Relaxed structures from a DFT study of the intrinsic stacking fault on (111) in a random diamond-cubic Ge0.75Sn0.25 alloy

They can include metastable forms and reference structures, such as a clean host or a free molecule. Learned potentials proposed many of the starting structures, and made any amorphous part.

The alloy (108 Ge and 36 Sn atoms), relaxed in r2SCAN:
144
Lattice="12.5235 -7.2305 0 0 14.4609 0 0 -2.4102 20.4823" pbc="T T T"
Ge 8.311 4.799 0.236
Sn 6.283 8.417 0.304
Ge 10.492 -6.069 0.432
Ge 4.165 -2.402 0.441
Ge 8.183 -2.448 0.363
Sn 10.463 1.245 0.436
Ge 2.162 8.395 0.362
Sn 0.042 12.043 0.395
Ge 6.079 1.272 0.499
Ge 0.022 4.929 0.518
Ge 4.281 4.868 0.503
Ge 2.088 1.118 0.616
Ge 2.171 8.334 2.845
Ge 10.54 -5.875 2.907
Sn 8.254 4.764 2.91
Ge 4.108 -2.385 2.967
Sn 8.213 -2.39 2.964
Ge 6.137 1.189 2.994
Ge 10.332 1.286 3.042
Ge 0.149 4.824 2.995
Ge 4.158 4.772 3.003
Ge 0.162 12.116 3.002
Ge 2.106 1.196 3.086
Sn 6.254 8.401 3.074
Ge 4.058 9.698 3.715
Ge 8.475 -4.845 3.78
Ge 8.211 2.285 3.824
Ge 0.073 2.456 3.83
Ge 2.163 6.003 3.828
Sn 10.545 6.122 3.816
Sn 0.065 9.622 3.757
Ge 2.131 -1.167 3.858
Sn 10.541 -1.175 3.897
Ge 6.078 -1.147 3.873
Ge 4.141 2.413 3.879
Ge 6.1 5.918 3.91
Ge 8.184 2.355 6.296
Sn 4.062 9.577 6.329
Sn 8.525 -4.711 6.38
Ge 2.109 -1.148 6.353
Ge 6.208 -1.022 6.369
Ge 0.079 2.432 6.365
Ge 4.126 2.403 6.405
Ge 2.091 5.918 6.38
Ge 6.104 5.874 6.355
Ge 10.597 6.108 6.415
Ge 10.499 -1.179 6.514
Sn 0.092 9.53 6.501
Sn 8.297 7.109 7.14
Ge 4.126 0.047 7.213
Ge 8.364 0.02 7.165
Ge 0.09 0.059 7.249
Ge 2.101 3.574 7.221
Ge 6.188 3.551 7.19
Sn 10.305 3.632 7.159
Sn 6.234 -3.468 7.312
Ge 10.667 -3.53 7.283
Ge 0.088 7.06 7.34
Ge 4.1 7.094 7.271
Ge 2.085 11.007 7.261
Ge 8.435 0.036 9.628
Ge 10.626 -3.531 9.742
Ge 4.111 -0.045 9.708
Ge 2.097 3.588 9.749
Ge 6.209 3.7 9.674
Ge 0.145 -0.004 9.762
Ge 0.06 7.123 9.81
Ge 4.089 7.191 9.785
Ge 6.167 -3.609 9.949
Sn 10.375 3.623 9.922
Sn 8.213 7.213 9.879
Sn 2.104 10.827 9.862
Ge 10.502 1.048 10.54
Sn 6.267 1.222 10.495
Ge 4.156 4.805 10.451
Ge 2.148 1.198 10.601
Sn 10.545 -5.963 10.677
Sn 8.424 -2.395 10.657
Ge 4.198 -2.326 10.729
Ge 0.083 4.812 10.671
Ge 2.044 8.306 10.679
Ge 6.061 8.469 10.684
Ge 0.014 12.157 10.713
Ge 8.162 4.766 10.781
Ge 2.033 1.067 13.129
Sn 4.285 4.752 13.087
Ge 4.049 -2.38 13.223
Ge 12.457 -2.371 13.188
Sn 10.452 1.17 13.202
Ge 12.495 4.874 13.196
Ge 6.347 8.419 13.161
Ge 2.004 8.469 13.197
Ge 10.443 -5.976 13.318
Ge 8.481 -2.375 13.319
Sn 6.269 1.131 13.282
Ge 8.352 4.865 13.254
Ge 12.487 -7.239 13.914
Ge 10.439 3.72 13.92
Ge 1.998 10.845 14.016
Sn 6.268 -3.587 14.057
Ge 10.483 -3.587 14.12
Ge 4.043 -0.061 14.08
Sn 2.006 3.526 14.076
Ge 6.415 3.628 14.119
Ge 0.078 7.181 14.144
Sn 4.188 7.321 14.143
Ge 8.366 7.252 14.074
Ge 8.389 -0.099 14.219
Sn 12.463 -7.133 16.517
Ge 2.139 10.676 16.546
Ge 10.452 -3.544 16.634
Ge 4.269 0.004 16.563
Sn 10.354 3.536 16.559
Ge 8.282 7.299 16.63
Ge 6.353 -3.693 16.684
Ge 8.352 -0.092 16.698
Sn 6.243 3.641 16.75
Ge 2.056 3.804 16.702
Ge 0.023 7.17 16.694
Ge 4.18 7.255 16.792
Ge 10.303 -5.902 17.381
Ge 8.353 -2.453 17.39
Sn 4.198 -2.453 17.539
Ge 6.295 1.088 17.525
Ge 10.419 1.052 17.47
Sn 2.215 1.33 17.49
Ge 8.382 4.967 17.542
Ge 2.097 8.372 17.513
Ge 6.24 8.45 17.523
Ge 12.501 -2.408 17.552
Ge 4.071 4.9 17.559
Sn 0.106 11.995 17.557
Ge 10.374 1.257 19.939
Sn 10.409 -5.986 20.023
Sn 8.178 -2.412 19.996
Ge 6.213 1.187 20.037
Ge 4.119 4.746 20.018
Ge 8.482 4.788 20.001
Ge 2.195 8.372 20.015
Ge 6.189 8.508 19.997
Ge 0.108 4.824 20.056
Ge 4.091 -2.422 20.2
Ge 0.064 -2.323 20.177
Sn 2.14 1.178 20.24

The alloy (108 Ge and 36 Sn atoms), relaxed in r2SCAN:
144
Lattice="12.5235 -7.2305 0 0 14.4609 0 2.0873 1.2051 20.4826" pbc="T T T"
Ge 8.178 -2.432 0.341
Ge 8.316 4.797 0.259
Sn 6.285 8.408 0.33
Sn 12.56 4.802 0.389
Ge 2.16 8.383 0.355
Ge 10.471 8.391 0.438
Ge 4.161 12.053 0.438
Ge 12.549 -2.296 0.518
Sn 10.465 1.241 0.456
Ge 6.086 1.273 0.484
Ge 4.275 4.858 0.489
Ge 2.091 1.128 0.619
Ge 2.169 8.326 2.838
Sn 8.213 -2.38 2.949
Sn 8.257 4.763 2.928
Ge 10.528 8.589 2.909
Ge 12.674 -2.403 2.997
Ge 6.141 1.191 2.984
Ge 4.157 4.768 2.995
Ge 12.683 4.882 2.998
Ge 4.107 12.075 2.965
Ge 2.11 1.203 3.084
Ge 10.332 1.286 3.059
Sn 6.252 8.4 3.094
Ge 4.05 9.698 3.715
Ge 12.597 -4.774 3.823
Ge 8.209 2.283 3.838
Sn 12.595 2.392 3.761
Ge 2.166 6.003 3.828
Sn 10.548 6.129 3.813
Ge 8.471 9.628 3.783
Ge 2.13 13.298 3.845
Sn 10.54 -1.173 3.904
Ge 6.081 -1.141 3.868
Ge 4.147 2.415 3.878
Ge 6.098 5.916 3.914
Ge 8.183 2.356 6.313
Sn 4.049 9.577 6.329
Ge 2.11 13.318 6.339
Ge 12.61 -4.8 6.357
Ge 6.212 -1.011 6.367
Ge 4.132 2.406 6.406
Ge 2.095 5.918 6.378
Ge 6.105 5.877 6.359
Ge 10.598 6.122 6.408
Sn 8.525 9.756 6.384
Ge 10.497 -1.173 6.524
Sn 12.623 2.302 6.505
Sn 10.311 3.644 7.137
Ge 4.123 0.046 7.209
Ge 8.362 0.025 7.202
Ge 2.105 3.574 7.219
Ge 6.185 3.557 7.199
Sn 8.299 7.112 7.153
Ge 12.618 7.287 7.245
Ge 10.677 -3.531 7.268
Ge 12.616 -0.172 7.341
Ge 4.099 7.091 7.276
Ge 2.083 11.021 7.265
Sn 6.223 10.997 7.288
Ge 10.64 -3.542 9.717
Ge 4.104 -0.052 9.706
Ge 8.434 0.038 9.68
Ge 2.101 3.585 9.749
Ge 6.205 3.703 9.681
Ge 12.591 -0.104 9.81
Ge 4.09 7.19 9.788
Ge 12.673 7.211 9.759
Sn 10.386 3.638 9.895
Sn 8.223 7.204 9.899
Sn 2.095 10.847 9.867
Ge 6.15 10.851 9.918
Ge 10.524 1.079 10.528
Sn 6.239 1.23 10.507
Ge 4.155 4.805 10.48
Sn 8.423 -2.44 10.613
Ge 2.141 1.19 10.6
Ge 12.607 -2.423 10.666
Ge 2.049 8.328 10.661
Ge 6.061 8.477 10.664
Sn 10.568 8.495 10.671
Ge 4.198 12.134 10.741
Ge 8.173 4.743 10.783
Ge 12.528 4.927 10.753
Ge 1.996 1.131 13.133
Sn 4.172 4.722 13.136
Ge 6.332 8.397 13.135
Ge 8.508 -2.56 13.249
Ge 12.532 -2.445 13.191
Sn 10.563 1.239 13.179
Ge 2.021 8.521 13.168
Ge 4.057 12.096 13.243
Sn 6.129 1.189 13.292
Ge 8.352 4.835 13.258
Ge 12.501 4.903 13.251
Ge 10.473 8.448 13.31
Ge 1.982 3.477 13.875
Ge 8.379 7.24 13.965
Ge 12.502 7.238 13.986
Ge 10.513 -3.659 14.145
Ge 3.96 -0.052 14.13
Ge 12.674 -0.062 14.084
Ge 10.458 3.751 14.075
Sn 4.159 7.34 14.097
Sn 6.266 10.835 14.112
Ge 2.003 10.879 14.071
Sn 8.383 -0.144 14.16
Ge 6.376 3.662 14.159
Sn 1.999 3.689 16.482
Ge 4.194 -0.17 16.623
Ge 12.554 0.047 16.601
Ge 6.401 3.65 16.62
Ge 10.43 3.57 16.6
Sn 12.466 7.149 16.614
Sn 8.311 7.258 16.649
Ge 10.401 -3.554 16.675
Ge 4.151 7.459 16.721
Ge 2.072 10.801 16.651
Ge 8.464 -0.094 16.757
Ge 6.268 10.864 16.776
Ge 10.468 1.198 17.338
Ge 12.406 -2.287 17.41
Sn 4.281 4.954 17.438
Ge 8.335 -2.418 17.546
Sn 6.292 1.166 17.543
Ge 8.411 4.738 17.536
Ge 12.489 4.662 17.474
Ge 2.052 8.453 17.532
Ge 10.452 8.562 17.529
Ge 4.17 11.967 17.508
Sn 2.19 1.174 17.621
Ge 6.177 8.521 17.57
Ge 12.451 4.858 19.945
Ge 8.273 -2.354 20.013
Sn 12.501 -2.366 20.043
Sn 10.28 1.225 19.959
Ge 8.319 4.816 20.044
Ge 2.186 8.445 20.044
Ge 6.218 8.358 20.025
Ge 10.553 8.39 19.996
Ge 4.277 11.972 20.011
Ge 6.177 1.193 20.2
Ge 2.143 1.298 20.224
Sn 4.217 4.795 20.202

The alloy (108 Ge and 36 Sn atoms), relaxed in r2SCAN:
144
Lattice="12.5235 -7.2305 0 0 14.4609 0 -2.0873 1.2051 20.4784" pbc="T T T"
Ge 8.306 4.796 0.241
Sn 6.286 8.418 0.325
Ge 4.166 -2.405 0.439
Ge 8.177 -2.444 0.359
Sn 10.469 1.235 0.436
Ge 2.167 8.388 0.355
Ge 10.489 8.376 0.437
Sn 0.051 12.037 0.404
Ge 6.086 1.278 0.5
Ge 0.031 4.929 0.502
Ge 4.281 4.867 0.508
Ge 2.082 1.12 0.625
Ge 2.169 8.328 2.837
Ge 10.54 -5.884 2.905
Sn 8.254 4.761 2.909
Sn 8.208 -2.39 2.966
Ge 6.142 1.194 2.99
Ge 10.335 1.279 3.046
Ge 0.153 4.824 2.985
Ge 4.158 4.771 3.009
Ge 0.165 12.114 3.014
Ge 4.108 12.074 2.964
Ge 2.104 1.199 3.094
Sn 6.25 8.405 3.093
Ge 4.043 9.7 3.718
Ge 8.48 -4.849 3.778
Ge 8.212 2.285 3.828
Ge 0.068 2.459 3.831
Ge 2.16 6.005 3.829
Sn 10.54 6.122 3.818
Sn 0.068 9.618 3.765
Ge 2.136 -1.164 3.86
Sn 10.542 -1.181 3.899
Ge 6.072 -1.138 3.87
Ge 4.144 2.412 3.879
Ge 6.104 5.917 3.908
Ge 8.18 2.36 6.301
Ge 6.112 5.875 6.348
Sn 4.036 9.577 6.332
Sn 8.538 -4.723 6.376
Ge 2.117 -1.144 6.354
Ge 6.2 -1.009 6.366
Ge 0.074 2.438 6.369
Ge 4.132 2.402 6.404
Ge 2.087 5.921 6.381
Ge 10.583 6.121 6.415
Ge 10.496 -1.182 6.52
Sn 0.093 9.528 6.514
Sn 10.306 3.641 7.143
Sn 6.236 -3.476 7.241
Ge 8.36 0.022 7.162
Ge 0.093 0.055 7.228
Ge 4.124 0.054 7.244
Ge 2.109 3.573 7.204
Ge 6.184 3.559 7.197
Sn 8.288 7.109 7.185
Ge 10.662 -3.531 7.307
Ge 4.111 7.084 7.253
Ge 2.073 11.021 7.287
Ge 0.082 7.055 7.361
Ge 8.427 0.042 9.625
Ge 0.151 -0.022 9.731
Ge 2.114 3.579 9.722
Ge 6.204 3.704 9.684
Ge 10.619 -3.541 9.771
Ge 4.114 -0.04 9.756
Ge 0.062 7.11 9.839
Ge 4.112 7.181 9.754
Sn 10.375 3.636 9.9
Sn 8.203 7.193 9.938
Sn 2.096 10.849 9.895
Ge 6.175 10.834 9.857
Ge 10.49 1.072 10.52
Sn 6.276 1.241 10.521
Ge 4.152 4.805 10.481
Sn 8.383 -2.397 10.634
Ge 2.113 1.205 10.607
Ge 2.084 8.301 10.617
Sn 10.573 -5.999 10.664
Ge 4.25 -2.354 10.704
Ge 0.117 4.772 10.661
Ge 6.047 8.498 10.691
Ge -0.015 12.172 10.75
Ge 8.162 4.727 10.817
Ge 1.922 1.191 13.144
Sn 4.184 4.805 13.147
Ge 2.221 8.368 13.102
Ge 4.296 -2.46 13.183
Sn 10.392 1.242 13.167
Ge 0.001 4.654 13.167
Ge 6.247 8.498 13.193
Ge -0.101 12.166 13.246
Ge 8.361 -2.439 13.297
Sn 6.366 1.268 13.309
Ge 8.306 4.886 13.301
Ge 10.419 8.425 13.298
Ge 10.421 -3.655 13.926
Ge 8.307 7.285 13.923
Ge 2.025 3.508 14.024
Ge 4.24 7.314 14.007
Ge 6.298 -3.624 14.103
Sn 4.051 -0.027 14.102
Ge 10.388 3.755 14.119
Sn 0.131 7.142 14.075
Sn 2.083 10.832 14.056
Ge -0.07 14.484 14.103
Ge 8.4 -0.125 14.201
Ge 6.352 3.726 14.224
Sn 10.372 -3.505 16.528
Ge 2.207 3.606 16.523
Ge 6.201 -3.557 16.648
Sn 8.253 7.153 16.567
Ge 0.071 14.306 16.603
Ge 4.244 -0.083 16.715
Ge 8.356 0.042 16.677
Ge 6.26 3.565 16.698
Ge 10.431 3.596 16.673
Sn 4.146 7.26 16.672
Ge 0.004 7.423 16.698
Ge 2.093 10.851 16.738
Ge 8.211 -2.304 17.426
Ge 6.257 1.181 17.363
Ge 10.422 1.22 17.51
Ge 4.2 4.722 17.511
Ge 8.324 4.683 17.503
Sn 0.149 4.939 17.464
Ge 6.275 8.573 17.539
Ge 0.016 11.98 17.495
Ge 4.145 12.051 17.515
Sn 10.535 -6.074 17.558
Sn 2.118 1.182 17.577
Ge 2.004 8.517 17.563
Ge 4.098 -2.347 19.991
Sn 6.089 1.21 19.977
Ge 4.121 4.811 20.028
Ge 8.286 4.873 19.963
Ge -1.972 8.443 20.025
Ge 2.046 8.361 20.021
Ge 6.383 8.395 20
Ge 0.113 11.977 20.002
Sn 8.319 -2.383 20.052
Ge 2.005 1.201 20.223
Ge -2.025 1.286 20.178
Sn 0.061 4.788 20.22

The alloy (108 Ge and 36 Sn atoms), relaxed in r2SCAN:
144
Lattice="12.5235 -7.2305 0 0 14.4609 0 2.0873 1.2051 20.482" pbc="T T T"
Ge 8.335 4.791 0.277
Sn 6.292 8.419 0.331
Ge 8.172 -2.427 0.355
Sn 10.457 1.241 0.424
Ge 2.18 8.371 0.367
Ge 10.48 8.371 0.427
Sn 0.055 12.042 0.424
Ge 4.176 12.062 0.441
Ge 12.558 -2.302 0.545
Ge 6.095 1.27 0.501
Ge 4.268 4.866 0.479
Ge 2.087 1.126 0.608
Ge 2.183 8.316 2.848
Sn 8.267 4.759 2.943
Ge 10.532 8.574 2.904
Sn 8.206 -2.376 2.96
Ge 12.679 -2.406 3.017
Ge 6.147 1.187 2.998
Ge 10.325 1.283 3.034
Ge 4.141 4.768 2.989
Ge 12.689 4.886 3.027
Ge 4.116 12.079 2.97
Ge 2.106 1.197 3.077
Sn 6.25 8.404 3.093
Sn 12.593 2.379 3.742
Ge 4.052 9.701 3.723
Ge 12.594 -4.781 3.827
Sn 10.55 6.125 3.843
Ge 8.473 9.623 3.769
Sn 10.537 -1.173 3.898
Ge 6.077 -1.141 3.89
Ge 8.214 2.279 3.851
Ge 4.141 2.412 3.869
Ge 6.09 5.912 3.896
Ge 2.165 6.001 3.854
Ge 2.137 13.301 3.856
Ge 8.189 2.353 6.327
Ge 6.098 5.876 6.343
Sn 4.051 9.578 6.337
Ge 2.114 13.325 6.347
Ge 12.605 -4.803 6.362
Ge 6.208 -1.014 6.387
Ge 4.128 2.406 6.399
Ge 2.092 5.919 6.405
Ge 10.597 6.116 6.438
Sn 8.52 9.749 6.368
Ge 10.492 -1.178 6.517
Sn 12.621 2.29 6.487
Sn 8.287 7.112 7.146
Ge 8.367 0.017 7.202
Ge 4.125 0.057 7.226
Ge 2.104 3.57 7.224
Ge 6.183 3.561 7.19
Sn 10.325 3.632 7.16
Ge 2.076 11.021 7.249
Ge 10.664 -3.537 7.264
Ge 4.108 7.095 7.289
Ge 12.623 7.29 7.26
Sn 6.23 10.991 7.299
Ge 12.603 -0.173 7.353
Ge 10.623 -3.555 9.712
Ge 4.109 -0.031 9.725
Ge 8.442 0.026 9.675
Ge 6.2 3.706 9.671
Ge 12.576 -0.107 9.825
Ge 2.097 3.582 9.753
Ge 4.104 7.198 9.807
Ge 12.678 7.222 9.778
Sn 2.101 10.856 9.845
Sn 10.415 3.627 9.921
Sn 8.207 7.199 9.89
Ge 6.167 10.849 9.93
Sn 6.267 1.237 10.497
Ge 4.144 4.806 10.486
Sn 8.424 -2.44 10.645
Ge 12.593 -2.439 10.646
Ge 10.506 1.069 10.573
Ge 2.14 1.202 10.633
Ge 2.046 8.337 10.626
Ge 8.187 4.733 10.749
Ge 6.077 8.488 10.71
Sn 10.544 8.476 10.661
Ge 4.208 12.14 10.709
Ge 12.555 4.938 10.763
Ge 12.412 -2.529 13.128
Sn 4.238 4.814 13.122
Ge 1.983 8.517 13.096
Ge 2.044 1.171 13.161
Sn 10.436 1.16 13.225
Ge 8.388 4.865 13.192
Ge 12.544 4.897 13.243
Ge 6.348 8.445 13.185
Ge 4.075 12.136 13.172
Ge 8.456 -2.564 13.286
Sn 6.285 1.293 13.266
Ge 10.463 8.413 13.286
Ge 12.517 -4.862 13.935
Ge 6.408 6.095 13.943
Ge 4.035 2.352 14.043
Ge 12.587 2.517 14.048
Ge 10.453 6.032 13.951
Sn 1.925 6.089 14.042
Ge 10.431 -1.364 14.104
Sn 6.297 -1.334 14.143
Ge 8.378 2.593 14.139
Sn 4.155 9.644 14.072
Ge 8.405 9.566 14.113
Ge 2.068 13.282 14.084
Ge 4.156 2.352 16.5
Sn 12.447 -4.696 16.566
Ge 10.368 -1.175 16.595
Ge 12.59 2.403 16.6
Ge 8.443 2.452 16.61
Sn 10.464 6.01 16.614
Sn 6.346 6.078 16.572
Ge 2.17 13.094 16.626
Ge 1.913 6.169 16.671
Ge 4.154 9.61 16.744
Ge 8.307 9.684 16.674
Ge 6.252 -1.362 16.761
Ge 10.467 1.227 17.278
Ge 12.43 -2.212 17.45
Sn 4.022 4.797 17.409
Ge 8.356 -2.401 17.49
Sn 2.121 1.117 17.548
Sn 6.293 1.176 17.521
Ge 12.639 4.745 17.453
Ge 2.086 8.466 17.545
Ge 6.256 8.53 17.514
Ge 10.342 8.503 17.507
Ge 4.21 11.947 17.545
Ge 8.375 4.718 17.588
Sn 10.265 1.213 19.923
Ge 12.488 4.878 19.945
Ge 8.282 -2.346 19.987
Ge 6.24 8.364 19.998
Ge 10.544 8.375 19.994
Sn 12.497 -2.367 20.084
Ge 8.322 4.817 20.09
Ge 2.197 8.436 20.068
Ge 4.29 11.965 20.053
Ge 6.186 1.208 20.2
Ge 2.151 1.287 20.181
Sn 4.21 4.786 20.189

The alloy (108 Ge and 36 Sn atoms), relaxed in r2SCAN:
144
Lattice="12.5235 -7.2305 0 0 14.4609 0 -2.0873 1.2051 20.4796" pbc="T T T"
Ge 8.184 -2.441 0.321
Ge 8.308 4.807 0.287
Sn 6.285 8.42 0.306
Sn 10.477 1.216 0.423
Ge 2.178 8.365 0.352
Sn 0.075 12.045 0.362
Ge 6.08 1.284 0.52
Ge 0.022 4.934 0.544
Ge 4.27 4.871 0.512
Ge 10.475 8.381 0.479
Ge 4.169 12.05 0.491
Ge 2.076 1.12 0.588
Ge 2.177 8.317 2.838
Ge 10.528 -5.88 2.94
Sn 8.219 -2.388 2.936
Sn 8.255 4.766 2.949
Ge 6.144 1.195 3.009
Ge 10.339 1.269 3.033
Ge 0.146 4.831 3.02
Ge 4.148 4.773 3.01
Ge 0.183 12.121 2.98
Ge 4.114 12.07 3.001
Ge 2.105 1.197 3.066
Sn 6.252 8.4 3.075
Sn 0.072 9.622 3.733
Ge 4.055 9.687 3.722
Ge 8.465 -4.838 3.787
Ge 8.225 2.279 3.836
Ge 0.075 2.453 3.831
Sn 10.562 6.115 3.826
Ge 2.138 -1.158 3.86
Sn 10.533 -1.179 3.917
Ge 6.092 -1.146 3.877
Ge 4.138 2.414 3.877
Ge 6.092 5.92 3.915
Ge 2.162 6.003 3.85
Ge 8.193 2.352 6.311
Sn 4.051 9.569 6.335
Sn 8.517 -4.714 6.387
Ge 2.115 -1.137 6.351
Ge 6.215 -1.019 6.376
Ge 0.084 2.428 6.365
Ge 4.127 2.407 6.403
Ge 2.089 5.92 6.401
Ge 6.099 5.881 6.356
Ge 10.607 6.111 6.425
Ge 10.489 -1.18 6.534
Sn 0.092 9.527 6.483
Ge 8.359 0.023 7.201
Ge 4.132 0.055 7.217
Ge 2.1 3.573 7.225
Ge 6.189 3.558 7.181
Sn 10.315 3.635 7.164
Sn 8.296 7.103 7.153
Ge 2.075 11.016 7.245
Sn 6.222 -3.472 7.302
Ge 10.665 -3.54 7.276
Ge 0.101 0.059 7.263
Ge 4.1 7.093 7.292
Ge 0.079 7.063 7.353
Ge 10.624 -3.558 9.726
Ge 4.117 -0.036 9.716
Ge 8.426 0.04 9.673
Ge 2.093 3.584 9.749
Ge 6.205 3.702 9.662
Ge 0.157 -0.009 9.781
Ge 0.049 7.129 9.827
Ge 4.09 7.192 9.806
Sn 2.097 10.845 9.841
Sn 10.395 3.637 9.925
Sn 8.201 7.183 9.901
Ge 6.159 10.84 9.932
Sn 6.257 1.247 10.523
Ge 4.15 4.798 10.46
Sn 8.418 -2.429 10.624
Ge 10.497 1.077 10.554
Ge 2.157 1.202 10.619
Ge 2.042 8.333 10.65
Sn 10.54 -5.996 10.661
Ge 4.202 -2.327 10.701
Ge 0.072 4.799 10.659
Ge 6.065 8.472 10.704
Ge 0.028 12.16 10.749
Ge 8.171 4.726 10.796
Ge 2.065 1.182 13.142
Ge -0.097 4.71 13.148
Sn 4.255 4.799 13.086
Ge 1.987 8.507 13.129
Ge 4.064 -2.329 13.161
Sn 10.431 1.168 13.198
Ge 6.324 8.428 13.177
Ge 0.016 12.115 13.225
Ge 8.452 -2.54 13.255
Sn 6.269 1.318 13.3
Ge 8.375 4.85 13.256
Ge 10.456 8.396 13.283
Ge 0.001 2.35 13.876
Ge 2.052 -1.169 14.044
Ge 10.462 6.012 13.967
Ge 6.377 6.085 13.995
Ge 8.382 9.579 14.032
Ge 0.05 9.735 14.047
Sn 6.282 -1.323 14.118
Ge 10.428 -1.337 14.079
Ge 4.022 2.388 14.113
Sn 1.98 6.065 14.053
Sn 4.157 9.654 14.102
Ge 8.393 2.563 14.2
Ge 8.195 -4.685 16.54
Sn 0.061 2.439 16.482
Ge 10.312 -1.119 16.557
Ge 4.224 2.453 16.599
Sn 10.474 5.865 16.627
Sn 6.251 6.055 16.644
Ge 0.06 9.569 16.596
Ge 2.146 13.105 16.564
Ge 6.205 -1.195 16.734
Ge 8.372 2.375 16.69
Ge 2.192 6.124 16.678
Ge 4.164 9.683 16.785
Ge 6.257 1.226 17.33
Ge 8.303 -2.33 17.386
Ge 10.458 1.21 17.445
Sn 10.297 -5.94 17.53
Ge 4.169 -2.403 17.504
Ge 8.321 4.68 17.546
Ge 4.094 4.782 17.536
Sn -0.022 5.006 17.468
Ge 2.123 8.438 17.497
Ge 6.266 8.567 17.51
Ge 0.174 11.898 17.486
Sn 2.201 1.08 17.591
Sn 8.346 -2.394 20.043
Ge 4.076 -2.329 19.997
Sn 6.073 1.229 19.961
Ge 8.283 4.871 20.009
Ge 2.055 8.346 19.99
Ge -1.957 8.419 20.001
Ge 6.394 8.397 20.001
Ge 0.159 11.95 20.01
Ge 4.122 4.826 20.065
Ge 10.465 -5.919 20.166
Ge 2.018 1.177 20.242
Sn 0.037 4.803 20.23

The alloy (108 Ge and 36 Sn atoms), relaxed in r2SCAN:
144
Lattice="12.5235 -7.2305 0 0 14.4609 0 0 -2.4102 20.4793" pbc="T T T"
Ge 8.33 4.781 0.304
Sn 6.279 8.42 0.274
Ge 10.497 -6.09 0.418
Ge 8.173 -2.447 0.384
Sn 10.458 1.261 0.438
Ge 2.186 8.377 0.371
Sn 0.051 12.052 0.389
Ge 4.164 -2.39 0.469
Ge 6.089 1.292 0.484
Ge 0.025 4.917 0.52
Ge 4.275 4.861 0.513
Ge 2.078 1.125 0.63
Ge 10.543 -5.884 2.898
Ge 2.19 8.327 2.85
Ge 4.112 -2.38 2.987
Sn 8.211 -2.385 2.983
Ge 6.145 1.203 2.989
Ge 10.329 1.301 3.045
Ge 0.154 4.821 3
Ge 4.148 4.768 3.01
Sn 8.265 4.754 2.962
Sn 6.249 8.407 3.05
Ge 0.165 12.126 3.001
Ge 2.102 1.198 3.094
Sn 0.076 9.626 3.743
Ge 4.063 9.703 3.729
Ge 8.475 -4.852 3.766
Ge 0.071 2.454 3.836
Ge 2.162 6.006 3.843
Sn 10.555 6.128 3.839
Ge 2.133 -1.16 3.865
Sn 10.545 -1.162 3.889
Ge 6.08 -1.13 3.884
Ge 8.212 2.28 3.861
Ge 4.141 2.413 3.878
Ge 6.094 5.928 3.897
Ge 8.184 2.353 6.331
Ge 6.099 5.887 6.341
Sn 4.061 9.578 6.342
Sn 8.525 -4.727 6.368
Ge 2.114 -1.142 6.356
Ge 6.21 -1.012 6.384
Ge 0.081 2.431 6.369
Ge 4.127 2.408 6.402
Ge 2.087 5.924 6.394
Ge 10.604 6.115 6.438
Ge 10.494 -1.173 6.508
Sn 0.098 9.53 6.49
Ge 8.366 0.017 7.2
Ge 4.125 0.056 7.224
Ge 2.103 3.576 7.219
Ge 6.18 3.568 7.182
Sn 10.317 3.631 7.167
Sn 8.293 7.099 7.16
Sn 6.243 -3.472 7.299
Ge 10.661 -3.532 7.259
Ge 0.104 0.058 7.268
Ge 0.076 7.062 7.349
Ge 4.102 7.092 7.285
Ge 2.082 11.013 7.261
Ge 10.621 -3.548 9.709
Ge 4.109 -0.036 9.721
Ge 8.436 0.024 9.671
Ge 2.096 3.588 9.744
Ge 6.192 3.711 9.66
Ge 0.161 -0.013 9.786
Ge 0.045 7.123 9.822
Ge 4.093 7.187 9.803
Ge 6.182 -3.627 9.932
Sn 10.391 3.62 9.93
Sn 8.211 7.176 9.905
Sn 2.103 10.837 9.859
Sn 6.264 1.246 10.48
Ge 4.141 4.803 10.488
Sn 10.547 -5.981 10.641
Ge 10.496 1.062 10.581
Ge 2.15 1.218 10.629
Ge 0.071 4.796 10.644
Ge 2.038 8.315 10.648
Sn 8.43 -2.43 10.658
Ge 4.222 -2.332 10.692
Ge 6.073 8.463 10.699
Ge 0.021 12.151 10.748
Ge 8.163 4.716 10.787
Ge 12.426 -2.521 13.128
Ge 4.085 -2.325 13.146
Sn 4.243 4.814 13.128
Ge 1.974 8.476 13.125
Sn 10.433 1.146 13.238
Ge 2.064 1.214 13.154
Sn 6.287 1.324 13.244
Ge 8.36 4.848 13.24
Ge 6.33 8.42 13.171
Ge 0.005 12.108 13.221
Ge 10.46 -6.036 13.255
Ge 8.468 -2.534 13.302
Ge 12.511 -4.848 13.923
Ge 10.439 6.039 13.901
Ge 8.378 -4.89 14.038
Ge 2.058 -1.156 13.958
Ge 6.381 6.086 14.025
Sn 4.146 9.639 14.039
Sn 6.294 -1.29 14.119
Ge 4.066 2.378 14.106
Sn 1.943 6.046 14.113
Ge 0.058 9.72 14.058
Ge 10.47 -1.364 14.15
Ge 8.382 2.562 14.193
Ge 2.171 -1.251 16.431
Sn 10.329 6.067 16.538
Ge 8.231 -4.737 16.555
Sn 12.434 -4.7 16.554
Ge 4.272 2.428 16.589
Ge 0.065 9.498 16.606
Ge 10.46 -1.207 16.666
Ge 6.356 -1.13 16.731
Ge 8.39 2.384 16.681
Sn 6.227 6.021 16.687
Ge 4.137 9.544 16.692
Ge 2.039 5.994 16.766
Ge 10.247 -5.898 17.395
Ge 8.373 -2.373 17.361
Sn 2.159 1.144 17.434
Ge 10.456 1.182 17.409
Ge 6.306 1.241 17.499
Ge 4.055 4.728 17.494
Ge 2.13 8.349 17.529
Ge 6.234 8.548 17.501
Sn 0.101 12.013 17.484
Sn 4.217 -2.429 17.566
Ge 12.495 -2.287 17.599
Ge 8.35 4.687 17.552
Ge 10.384 1.273 19.919
Sn 10.393 -5.991 20.04
Sn 8.183 -2.417 19.985
Ge 6.23 1.237 20.042
Ge 4.13 4.709 19.987
Ge 8.476 4.736 20.028
Ge 2.21 8.357 20.041
Ge 6.176 8.535 19.993
Ge 0.078 -2.316 20.137
Ge 0.108 4.83 20.099
Ge 4.084 -2.405 20.229
Sn 2.141 1.166 20.212
